Relaxed surfaces of CoSi (P21/c)

Miller indices refer to the conventional cell with roughly a = 4.4 Å, b = 4.3 Å, c = 8.9 Å, beta = 90.0°. A slab's termination, or an adsorbate's site, needn't be the most stable one. Unless it was free, the lattice is the bulk crystal's, which may come from another functional.

A (001) slab (16 Co and 16 Si atoms), relaxed in r2SCAN with the first 16 atoms held:
32
Lattice="4.3486 0 0 0 4.3656 0 0 0 30.4636" pbc="T T F"
Co 2.004 1.57 11.449
Si 4.134 0.713 11.499
Co 4.178 2.854 12.349
Si 1.959 3.71 12.3
Co 3.238 0.645 13.663
Si 1.108 1.529 13.739
Si 3.241 2.837 14.499
Co 1.11 3.72 14.575
Si 2.389 0.656 15.938
Co 0.17 1.512 15.889
Si 0.215 3.652 16.739
Co 2.345 2.796 16.789
Co 3.285 0.588 18.103
Si 1.066 1.471 18.178
Si 3.282 2.779 18.939
Co 1.064 3.662 19.014
Si 2.303 0.769 7.111
Co 0.141 1.573 7.183
Si 0.192 3.757 7.722
Co 2.337 2.919 7.932
Co 3.275 0.679 9.249
Si 1.061 1.56 9.298
Si 3.289 2.876 10.042
Co 1.061 3.752 10.149
Co 2.008 1.459 20.322
Si 4.138 0.593 20.391
Co 4.151 2.722 21.199
Si 1.952 3.596 21.19
Co 3.255 0.592 22.502
Si 1.113 1.43 22.714
Si 3.223 2.807 23.336
Co 1.054 3.614 23.281

A (100) slab (24 Co and 24 Si atoms), relaxed in r2SCAN:
48
Lattice="4.3486 0 0 0 8.8796 0 0 0 25.82" pbc="T T F"
Co 4.117 1.785 7.122
Si 3.231 3.982 7.089
Co 2.406 6.225 7.122
Si 3.292 8.422 7.089
Si 1.946 1.802 7.714
Si 0.229 6.242 7.714
Co 1.077 3.998 7.934
Co 1.098 8.438 7.934
Co 3.247 0.492 9.24
Si 4.122 2.659 9.211
Co 3.276 4.932 9.24
Si 2.401 7.099 9.211
Si 1.117 0.42 10.056
Co 2.009 2.7 10.086
Si 1.057 4.86 10.056
Co 0.165 7.14 10.086
Co 4.187 1.822 11.374
Si 3.282 4.105 11.389
Co 2.336 6.262 11.374
Si 3.241 8.545 11.389
Si 1.966 1.869 12.223
Si 0.209 6.308 12.223
Co 1.067 4.028 12.27
Co 1.108 8.468 12.27
Co 3.241 0.525 13.55
Co 3.282 4.965 13.55
Si 4.14 2.685 13.597
Si 2.383 7.125 13.597
Si 1.108 0.449 14.431
Co 2.012 2.732 14.445
Si 1.067 4.888 14.431
Co 0.162 7.171 14.445
Co 4.184 1.853 15.734
Co 2.339 6.293 15.734
Si 3.291 4.133 15.764
Si 3.231 8.573 15.764
Si 1.948 1.895 16.609
Co 1.073 4.061 16.58
Si 0.227 6.334 16.609
Co 1.102 8.501 16.58
Co 3.251 0.556 17.886
Co 3.272 4.995 17.886
Si 4.12 2.751 18.106
Si 2.403 7.191 18.106
Si 1.056 0.571 18.731
Co 1.943 2.768 18.698
Si 1.118 5.011 18.731
Co 0.231 7.208 18.698

A (010) slab (24 Co and 24 Si atoms), relaxed in r2SCAN:
48
Lattice="4.3656 0 0 -0.1156 8.8788 0 0 0 26.7249" pbc="T T F"
Si 0.529 1.776 7.16
Co 2.707 2.583 7.194
Si 2.874 0.333 7.861
Si 2.706 4.821 7.894
Co 0.536 3.945 8.012
Co 0.574 8.48 8.056
Si 0.589 6.225 8.528
Co 2.725 7.057 8.787
Co 1.496 1.735 9.28
Si 3.619 2.605 9.259
Si 1.469 4.08 10.05
Co 3.647 4.941 10.059
Si 1.431 8.466 10.133
Co 3.711 0.46 10.168
Si 3.611 7.065 10.915
Co 1.475 6.203 10.994
Si 0.651 1.819 11.434
Co 2.788 2.685 11.379
Si 2.831 0.374 12.263
Co 0.587 3.985 12.297
Si 2.78 4.829 12.289
Co 0.531 8.402 12.26
Si 0.604 6.247 13.127
Co 2.74 7.107 13.184
Co 1.51 1.772 13.541
Si 3.646 2.632 13.598
Si 1.47 4.05 14.436
Co 3.663 4.894 14.428
Co 3.719 0.476 14.465
Si 1.419 8.505 14.462
Co 1.462 6.194 15.346
Si 3.599 7.06 15.291
Co 2.775 2.676 15.731
Si 0.639 1.813 15.81
Si 2.819 0.413 16.592
Co 0.539 8.419 16.557
Co 0.603 3.938 16.666
Si 2.782 4.798 16.675
Co 2.754 7.143 17.445
Si 0.631 6.273 17.466
Co 1.525 1.822 17.937
Si 3.661 2.654 18.197
Co 3.676 0.399 18.669
Co 3.715 4.933 18.713
Si 1.544 4.057 18.83
Si 1.376 8.546 18.864
Co 1.543 6.296 19.531
Si 3.721 7.103 19.565

A (10-4) slab (48 Co and 48 Si atoms), relaxed in r2SCAN:
96
Lattice="4.3486 0 0 0 19.4871 0 0 0 24.6175" pbc="T T F"
Si 4.205 4.424 7.036
Si 2.318 14.167 7.036
Co 3.234 9.314 7.216
Co 3.289 19.057 7.216
Co 4.218 2.173 7.348
Si 3.249 6.998 7.318
Si 1.026 8.579 7.345
Co 2.305 11.917 7.348
Si 3.274 16.742 7.318
Si 1.149 18.323 7.345
Si 2.021 1.456 7.453
Co 2.067 3.756 7.506
Si 0.153 11.2 7.453
Co 0.107 13.499 7.506
Co 1.08 6.228 7.685
Co 1.094 15.972 7.685
Si 4.187 0.577 8.981
Si 2.336 10.32 8.981
Co 3.298 5.471 9.097
Co 3.225 15.214 9.097
Co 2.335 8.029 9.248
Co 4.188 17.773 9.248
Si 3.313 3.117 9.264
Si 3.209 12.86 9.264
Si 1.085 4.649 9.371
Si 1.09 14.392 9.371
Co 0.123 9.555 9.47
Co 2.051 19.299 9.47
Co 1.124 2.324 9.646
Si 0.213 7.276 9.607
Co 1.05 12.068 9.646
Si 1.961 17.019 9.607
Co 3.311 1.598 11.046
Si 2.398 6.415 10.995
Co 3.212 11.342 11.046
Si 4.125 16.158 10.995
Co 2.379 4.129 11.21
Co 4.144 13.873 11.21
Si 3.218 9.02 11.282
Si 3.304 18.764 11.282
Si 1.089 0.778 11.351
Co 0.181 5.669 11.428
Si 1.085 10.522 11.351
Co 1.993 15.412 11.428
Si 0.25 3.378 11.619
Co 1.099 8.189 11.597
Si 1.924 13.122 11.619
Co 1.075 17.932 11.597
Si 2.425 2.535 12.999
Co 3.249 7.468 13.02
Si 4.098 12.279 12.999
Co 3.274 17.212 13.02
Co 2.356 0.245 13.19
Co 4.167 9.988 13.19
Si 3.264 5.136 13.267
Si 1.13 6.637 13.335
Si 3.259 14.879 13.267
Si 1.044 16.381 13.335
Co 0.205 1.785 13.408
Co 1.969 11.528 13.408
Co 1.137 4.316 13.572
Si 1.951 9.242 13.623
Co 1.038 14.059 13.572
Si 0.223 18.986 13.623
Co 3.298 3.589 14.971
Si 4.135 8.382 15.01
Co 3.225 13.333 14.971
Si 2.388 18.125 15.01
Co 4.226 6.102 15.147
Co 2.297 15.845 15.147
Si 3.259 1.265 15.246
Si 3.264 11.009 15.246
Si 1.139 2.797 15.353
Co 2.014 7.628 15.369
Si 1.035 12.541 15.353
Co 0.161 17.372 15.369
Co 1.124 0.443 15.52
Co 1.05 10.187 15.52
Si 2.013 5.337 15.636
Si 0.161 15.081 15.636
Co 3.269 9.429 16.933
Co 3.254 19.173 16.933
Co 4.242 2.158 17.111
Co 2.281 11.902 17.111
Si 4.195 4.457 17.164
Si 2.328 14.201 17.164
Co 2.044 3.741 17.27
Si 3.323 7.078 17.273
Si 1.1 8.659 17.299
Co 0.13 13.484 17.27
Si 3.2 16.822 17.273
Si 1.074 18.403 17.299
Co 1.115 6.343 17.402
Co 1.059 16.087 17.402
Si 2.031 1.49 17.582
Si 0.144 11.234 17.582

A (011) slab (24 Co and 24 Si atoms), relaxed in r2SCAN:
48
Lattice="4.3656 0 0 -0.1156 9.8865 0 0 0 24.5216" pbc="T T F"
Si 0.519 7.702 6.989
Si 1.473 5.155 7.189
Co 0.631 0.098 7.328
Si 2.826 0.83 7.447
Si 0.567 2.429 7.376
Co 2.664 8.394 7.456
Co 3.672 5.85 7.602
Co 2.733 3.231 7.727
Co 1.47 6.618 9.01
Co 0.574 4.041 9.133
Si 1.423 9.071 9.202
Co 1.503 1.517 9.321
Si 3.597 7.41 9.277
Si 2.771 4.79 9.483
Co 3.606 9.828 9.605
Si 3.635 2.257 9.673
Si 0.592 5.712 10.904
Si 1.46 3.178 11.086
Co 0.529 8.038 11.066
Si 0.661 0.589 11.321
Co 2.735 6.459 11.331
Si 2.717 8.798 11.434
Co 3.649 3.932 11.451
Co 2.796 1.38 11.65
Co 1.454 4.681 12.871
Co 0.601 2.13 13.071
Si 1.417 7.149 13.088
Si 3.589 5.472 13.201
Co 1.4 9.488 13.19
Si 2.79 2.883 13.435
Co 3.606 7.91 13.455
Si 3.658 0.35 13.618
Si 0.615 3.805 14.849
Co 0.528 6.12 14.916
Si 1.479 1.271 15.039
Co 2.747 4.544 15.201
Si 0.537 8.538 15.244
Si 2.711 6.877 15.32
Co 3.676 2.02 15.389
Co 2.664 9.33 15.511
Co 1.517 2.83 16.794
Co 0.578 0.211 16.92
Si 3.683 3.632 17.145
Si 1.424 5.231 17.074
Co 1.471 7.554 17.066
Co 3.619 5.963 17.193
Si 2.777 0.906 17.333
Si 3.615 8.246 17.533

A (10-2) slab (32 Co and 32 Si atoms), relaxed in r2SCAN:
64
Lattice="4.3486 0 0 0 12.3719 0 0 0 26.1432" pbc="T T F"
Si 3.175 0.755 7.12
Si 3.348 6.94 7.12
Si 2.352 4.522 7.622
Si 4.171 10.708 7.622
Co 1.025 0.217 7.688
Co 1.15 6.403 7.688
Co 0.124 4.057 8.296
Co 2.05 10.243 8.296
Co 2.334 2.423 8.5
Co 4.189 8.609 8.5
Si 0.196 1.905 8.98
Si 1.978 8.091 8.98
Co 3.261 6.18 9.281
Co 3.262 12.366 9.281
Si 1.128 5.503 9.767
Si 1.047 11.689 9.767
Si 3.237 4.012 10.143
Si 3.285 10.198 10.143
Si 2.373 1.513 10.696
Co 1.096 3.362 10.739
Si 4.15 7.699 10.696
Co 1.078 9.548 10.739
Co 0.152 0.933 11.372
Co 2.022 7.119 11.372
Co 4.185 5.59 11.674
Co 2.337 11.776 11.674
Co 3.241 3.131 12.303
Si 1.965 5.014 12.285
Co 3.282 9.317 12.303
Si 0.209 11.2 12.285
Si 1.11 2.455 12.862
Si 1.065 8.641 12.862
Si 3.239 1.007 13.281
Si 3.284 7.193 13.281
Co 1.108 0.331 13.84
Co 1.067 6.517 13.84
Si 4.139 4.635 13.858
Si 2.384 10.821 13.858
Co 2.011 4.059 14.469
Co 0.163 10.245 14.469
Co 4.197 2.53 14.771
Co 2.326 8.716 14.771
Co 3.252 0.1 15.404
Si 1.976 1.95 15.448
Co 3.271 6.286 15.404
Si 0.198 8.136 15.448
Si 1.063 5.636 16
Si 1.111 11.822 16
Si 3.302 4.145 16.376
Si 3.221 10.331 16.376
Co 1.087 3.468 16.862
Co 1.087 9.654 16.862
Si 4.152 1.557 17.163
Si 2.371 7.743 17.163
Co 2.015 1.039 17.643
Co 0.16 7.225 17.643
Co 2.298 5.591 17.847
Co 4.225 11.777 17.847
Co 3.324 3.246 18.455
Si 0.177 5.126 18.521
Co 3.199 9.432 18.455
Si 1.997 11.312 18.521
Si 1.173 2.708 19.024
Si 1.001 8.894 19.024

A (102) slab (32 Co and 32 Si atoms), relaxed in r2SCAN:
64
Lattice="4.3486 0 0 0 12.534 0 0 0 25.9859" pbc="T T F"
Si 2.34 5.722 7.036
Si 4.183 11.989 7.036
Si 3.208 1.865 7.603
Co 0.154 6.204 7.64
Si 3.315 8.132 7.603
Co 2.021 12.471 7.64
Co 1.007 2.335 8.281
Co 1.168 8.602 8.281
Co 3.2 4.015 8.464
Co 3.322 10.282 8.464
Si 1.014 4.505 9.028
Si 1.161 10.772 9.028
Co 4.183 0.177 9.188
Co 2.34 6.444 9.188
Si 1.954 0.828 9.71
Si 0.221 7.095 9.71
Si 4.111 2.379 10.106
Si 2.412 8.646 10.106
Si 3.279 4.913 10.615
Si 3.244 11.18 10.615
Co 1.994 3.018 10.678
Co 0.181 9.285 10.678
Co 1.049 5.467 11.296
Co 1.125 11.734 11.296
Co 3.234 0.781 11.596
Co 3.289 7.048 11.596
Co 4.18 3.269 12.212
Co 2.343 9.536 12.212
Si 1.106 1.341 12.258
Si 1.068 7.608 12.258
Si 1.958 3.905 12.791
Si 0.216 10.172 12.791
Si 4.132 5.443 13.195
Si 2.39 11.71 13.195
Si 3.243 1.74 13.728
Si 3.28 8.007 13.728
Co 2.006 6.08 13.774
Co 0.169 12.347 13.774
Co 1.115 2.301 14.39
Co 1.06 8.568 14.39
Co 3.224 3.882 14.689
Co 3.299 10.149 14.689
Co 2.355 0.063 15.308
Co 4.168 6.33 15.308
Si 1.104 4.436 15.37
Si 1.07 10.703 15.37
Si 0.238 0.703 15.88
Si 1.937 6.97 15.88
Si 2.395 2.253 16.276
Si 4.128 8.52 16.276
Co 0.165 2.905 16.798
Co 2.009 9.172 16.798
Si 3.188 4.843 16.958
Si 3.335 11.11 16.958
Co 1.026 5.333 17.522
Co 1.148 11.6 17.522
Co 3.342 0.746 17.705
Co 3.181 7.013 17.705
Co 2.328 3.145 18.346
Co 4.195 9.412 18.346
Si 1.141 1.216 18.383
Si 1.034 7.483 18.383
Si 0.166 3.626 18.95
Si 2.008 9.893 18.95

A (012) slab (32 Co and 32 Si atoms), relaxed in r2SCAN:
64
Lattice="4.3656 0 0 -0.1156 12.4287 0 0 0 26.6999" pbc="T T F"
Si 0.58 8.901 7.074
Co 2.748 9.45 7.649
Si 1.49 11.373 7.697
Si 1.469 5.149 7.769
Si 0.625 1.348 8.242
Co 3.65 5.679 8.295
Co 3.693 11.85 8.3
Co 1.489 7.311 8.499
Co 2.776 1.817 8.899
Si 3.622 7.812 9.025
Co 0.617 3.465 9.117
Co 0.586 9.695 9.235
Si 2.814 4.021 9.55
Si 2.778 10.27 9.783
Co 1.459 12.138 9.883
Si 0.619 5.73 10.097
Si 3.705 0.374 10.366
Si 1.524 2.001 10.741
Co 2.763 6.368 10.698
Si 1.454 8.231 10.748
Co 3.725 2.598 11.348
Co 3.642 8.833 11.355
Si 0.589 10.695 11.412
Co 1.515 4.191 11.544
Co 2.735 11.278 12.029
Co 0.64 0.445 12.241
Si 3.642 4.766 12.186
Co 0.583 6.625 12.273
Si 2.832 1.053 12.797
Si 2.775 7.225 12.864
Co 1.46 9.109 12.948
Si 0.66 2.685 13.197
Si 3.59 9.744 13.503
Co 2.79 3.32 13.752
Si 1.475 5.204 13.835
Si 1.418 11.376 13.903
Co 3.667 5.804 14.427
Si 0.608 7.662 14.514
Co 3.61 11.983 14.458
Co 1.515 1.151 14.671
Co 2.735 8.238 15.156
Si 3.661 1.734 15.288
Co 0.608 3.595 15.345
Co 0.525 9.83 15.352
Si 2.796 4.198 15.952
Co 1.487 6.061 16.002
Si 2.726 10.427 15.959
Si 0.545 12.055 16.334
Si 3.631 6.699 16.603
Co 2.791 0.291 16.817
Si 1.472 2.158 16.916
Si 1.436 8.407 17.15
Co 3.664 2.734 17.465
Co 3.633 8.963 17.583
Si 0.628 4.616 17.675
Co 1.474 10.612 17.801
Co 2.761 5.118 18.201
Co 0.557 0.579 18.4
Co 0.6 6.749 18.405
Si 3.625 11.08 18.458
Si 2.781 7.279 18.931
Si 2.76 1.056 19.003
Co 1.502 2.979 19.051
Si 3.67 3.527 19.626

A (104) slab (48 Co and 48 Si atoms), relaxed in r2SCAN:
96
Lattice="4.3486 0 0 0 19.6932 0 0 0 24.5617" pbc="T T F"
Si 3.268 2.554 7.055
Si 3.255 12.401 7.055
Co 4.204 7.485 7.186
Co 2.319 17.331 7.186
Co 3.26 4.822 7.345
Si 2.003 8.198 7.301
Si 4.221 9.796 7.305
Co 3.263 14.669 7.345
Si 0.172 18.044 7.301
Si 2.302 19.642 7.305
Co 1.129 3.237 7.545
Si 1.098 5.561 7.519
Co 1.046 13.084 7.545
Si 1.076 15.408 7.519
Co 0.127 0.716 7.688
Co 2.047 10.563 7.688
Si 3.219 6.443 8.928
Si 3.304 16.29 8.928
Co 2.326 1.455 9.068
Co 4.197 11.302 9.068
Co 3.233 8.787 9.219
Co 3.289 18.634 9.219
Si 2.397 3.877 9.26
Si 4.126 13.724 9.26
Si 0.206 2.28 9.372
Si 1.968 12.126 9.372
Co 1.113 7.187 9.452
Co 1.061 17.034 9.452
Co 0.189 4.658 9.642
Co 1.986 14.504 9.642
Si 1.118 9.501 9.671
Si 1.057 19.348 9.671
Si 3.284 0.508 10.956
Co 2.345 5.386 10.998
Si 3.239 10.354 10.956
Co 4.178 15.233 10.998
Co 3.282 2.836 11.18
Si 2.399 7.766 11.233
Co 3.241 12.683 11.18
Si 4.124 17.613 11.233
Si 0.215 6.177 11.333
Si 1.959 16.024 11.333
Co 1.059 1.26 11.425
Co 1.115 11.107 11.425
Si 1.062 3.587 11.645
Co 0.178 8.551 11.602
Si 1.112 13.434 11.645
Co 1.996 18.398 11.602
Si 3.287 4.416 12.917
Si 3.236 14.263 12.917
Co 2.352 9.298 12.96
Co 4.17 19.145 12.96
Co 3.29 6.743 13.136
Co 3.233 16.589 13.136
Si 4.133 1.826 13.229
Si 2.39 11.672 13.229
Si 1.949 0.237 13.329
Si 0.225 10.083 13.329
Co 1.067 5.167 13.382
Co 1.107 15.013 13.382
Co 2.003 2.617 13.564
Si 1.065 7.495 13.605
Co 0.171 12.464 13.564
Si 1.109 17.342 13.605
Co 4.16 3.345 14.92
Si 3.292 8.349 14.891
Co 2.363 13.192 14.92
Si 3.231 18.195 14.891
Co 3.236 0.816 15.11
Co 3.287 10.662 15.11
Si 4.142 5.723 15.19
Si 2.38 15.57 15.19
Si 1.952 4.126 15.302
Co 1.059 9.062 15.343
Si 0.223 13.973 15.302
Co 1.115 18.909 15.343
Co 2.023 6.548 15.494
Co 0.152 16.395 15.494
Si 1.13 1.56 15.634
Si 1.044 11.406 15.634
Co 4.222 7.287 16.873
Co 2.301 17.134 16.873
Si 3.25 2.442 17.042
Co 3.22 4.766 17.017
Si 3.273 12.289 17.042
Co 3.303 14.613 17.017
Co 1.088 3.181 17.217
Co 1.086 13.028 17.217
Si 2.047 8.054 17.256
Si 4.177 9.652 17.261
Si 0.127 17.9 17.256
Si 2.346 19.499 17.261
Co 0.144 0.518 17.375
Co 2.03 10.365 17.375
Si 1.081 5.449 17.506
Si 1.093 15.296 17.506

A (210) slab (48 Co and 48 Si atoms), relaxed in r2SCAN:
96
Lattice="8.8796 0 0 0.0568 9.7312 0 0 0 24.7949" pbc="T T F"
Si 2.711 6.395 7.012
Co 1.752 1.495 7.179
Si 4.052 2.169 7.318
Si 1.739 3.785 7.262
Co 2.749 8.67 7.284
Si 8.455 2.308 7.459
Co 4.929 7.046 7.536
Co 0.543 7.121 7.545
Si 0.455 9.394 7.52
Si 4.988 9.354 7.575
Co 3.931 4.551 7.657
Co 8.456 4.579 7.694
Si 7.158 7.857 7.677
Si 6.255 5.282 7.84
Co 6.187 3.008 7.866
Co 7.111 0.482 8.022
Si 2.659 0.503 8.952
Co 1.78 5.287 9.01
Co 2.675 2.793 9.179
Si 1.873 7.695 9.197
Co 4.915 1.219 9.362
Co 0.481 1.303 9.416
Si 4.073 6.09 9.357
Si 8.483 6.173 9.354
Si 0.359 3.587 9.57
Si 4.826 3.6 9.565
Co 4.043 8.489 9.602
Co 8.451 8.468 9.572
Si 7.065 2.048 9.721
Co 6.218 6.933 9.807
Si 6.307 9.21 9.946
Co 7.086 4.432 9.966
Si 2.625 4.386 10.927
Co 1.809 9.189 10.93
Co 2.685 6.673 11.106
Si 1.81 1.827 11.167
Si 4.045 0.272 11.309
Si 8.477 0.307 11.325
Co 4.895 5.124 11.319
Co 0.455 5.171 11.351
Co 3.978 2.645 11.519
Co 8.401 2.604 11.5
Si 0.39 7.465 11.499
Si 4.836 7.505 11.541
Co 6.187 1.102 11.737
Si 7.07 5.939 11.684
Si 6.245 3.389 11.923
Co 7.122 8.312 11.916
Co 1.758 3.348 12.879
Si 2.635 8.27 12.872
Co 2.635 0.826 13.058
Si 1.81 5.721 13.111
Si 4.043 4.155 13.254
Si 8.489 4.194 13.296
Co 4.902 9.015 13.275
Co 0.478 9.055 13.295
Co 8.424 6.489 13.444
Si 0.345 1.622 13.47
Si 4.777 1.656 13.486
Co 3.985 6.535 13.476
Si 7.012 0.101 13.628
Co 6.194 4.986 13.689
Co 7.07 2.471 13.865
Si 6.254 7.274 13.867
Si 2.573 2.45 14.849
Co 1.793 7.227 14.829
Co 2.661 4.727 14.988
Si 1.814 9.611 15.074
Co 0.428 3.191 15.223
Co 4.836 3.171 15.193
Si 4.054 8.06 15.23
Si 8.521 8.072 15.225
Co 8.342 0.625 15.379
Co 3.907 0.71 15.433
Si 0.396 5.487 15.441
Si 4.807 5.569 15.438
Si 7.007 3.964 15.598
Co 6.205 8.866 15.616
Si 6.163 1.425 15.843
Co 7.1 6.373 15.785
Co 1.712 1.446 16.773
Co 2.693 8.652 16.929
Si 2.625 6.378 16.955
Si 1.722 3.803 17.118
Co 0.423 7.08 17.101
Co 4.949 7.109 17.138
Si 3.891 2.306 17.22
Co 8.337 4.538 17.25
Si 8.425 2.265 17.275
Co 3.951 4.613 17.259
Si 0.425 9.352 17.336
Co 6.13 2.989 17.511
Si 7.14 7.874 17.533
Si 4.828 9.49 17.477
Co 7.07 0.433 17.616
Si 6.169 5.265 17.783
